Relaxed point defects in Ta5Si3 (I4/mcm)

Each is one defect in a periodic cell, named by the atoms that it adds and removes. Nearby atoms may have rearranged, and its site needn't be the most stable one. Unless it was free, the lattice is the bulk crystal's, which may come from another functional.

One Ta vacancy (Si18Ta29), relaxed in r2SCAN:
47
Lattice="0 9.9574 0 -9.9574 0 0 4.9787 -4.9787 7.6413" pbc="T T T"
Ta -9.179 2.16 0
Ta -7.139 4.2 0
Ta -2.818 5.757 0
Ta -0.778 7.797 0
Si -1.625 3.354 0.115
Si -8.333 6.603 0.115
Ta -4.979 0 1.274
Si 0 0 1.274
Si -4.979 4.979 1.274
Si -8.333 3.354 2.432
Si -1.625 6.603 2.432
Ta -0.778 2.16 2.548
Ta -2.818 4.2 2.548
Ta -7.139 5.757 2.548
Ta 0.778 7.797 2.548
Si -6.599 -1.62 2.579
Ta -2.194 -0.745 2.568
Ta -7.763 0.745 2.568
Si -3.358 1.62 2.579
Ta -5.724 2.785 2.568
Ta -4.234 7.173 2.568
Ta 0 4.979 3.595
Si 0 0 3.825
Si -4.979 4.979 3.825
Ta -4.979 0 3.917
Si -1.622 3.356 5.003
Si 1.622 6.601 5.003
Ta -5.742 -2.799 5.12
Ta -0.763 -2.18 5.068
Ta 2.18 -0.763 5.12
Ta -2.18 0.763 5.12
Ta 0.763 2.18 5.068
Ta -4.215 2.799 5.12
Ta 2.799 4.215 5.068
Ta -2.799 5.742 5.068
Si -3.356 -1.622 5.186
Si 3.356 1.622 5.186
Ta 0 4.979 6.271
Si 0 0 6.364
Si -4.979 4.979 6.364
Ta -4.979 0 6.593
Ta 2.785 -4.234 7.62
Si -1.62 -3.358 7.61
Ta 0.745 -2.194 7.62
Ta -0.745 2.194 7.62
Si 1.62 3.358 7.61
Ta -2.785 4.234 7.62

One Si vacancy (Si17Ta30), relaxed in r2SCAN:
47
Lattice="0 9.9574 0 -9.9574 0 0 4.9787 -4.9787 7.6413" pbc="T T T"
Ta -2.139 0.746 0.037
Ta -9.211 2.139 0.037
Ta -4.214 2.787 0.01
Ta -7.17 4.214 0.01
Ta -2.787 5.743 0.01
Ta -5.743 7.17 0.01
Ta -0.746 7.818 0.037
Ta -7.818 9.211 0.037
Ta -4.979 0 1.274
Si -4.979 4.979 1.274
Ta 0 4.979 1.274
Ta -2.139 -0.746 2.51
Ta -7.818 0.746 2.51
Ta -0.746 2.139 2.51
Ta -5.743 2.787 2.537
Ta -2.787 4.214 2.537
Ta -7.17 5.743 2.537
Ta -4.214 7.17 2.537
Ta 0.746 7.818 2.51
Si -6.62 -1.623 2.551
Si -3.337 1.623 2.551
Si 1.623 3.337 2.551
Si -1.623 6.62 2.551
Ta -4.979 0 3.823
Si 0 0 3.802
Si -4.979 4.979 3.809
Ta 0 4.979 3.823
Ta -5.725 -2.786 5.073
Ta -0.746 -2.192 5.116
Si -3.33 -1.649 5.094
Ta 2.192 -0.746 5.116
Ta -2.192 0.746 5.116
Si -6.627 1.649 5.094
Ta 0.746 2.192 5.116
Ta -4.232 2.786 5.073
Si -1.649 3.33 5.094
Ta 2.786 4.232 5.073
Ta -2.786 5.725 5.073
Si 1.649 6.627 5.094
Ta -4.979 0 6.365
Si 0 0 6.379
Si -4.979 4.979 6.387
Ta 0 4.979 6.365
Si -1.642 -3.355 7.637
Si 3.355 -1.642 7.637
Si -3.355 1.642 7.637
Si 1.642 3.355 7.637
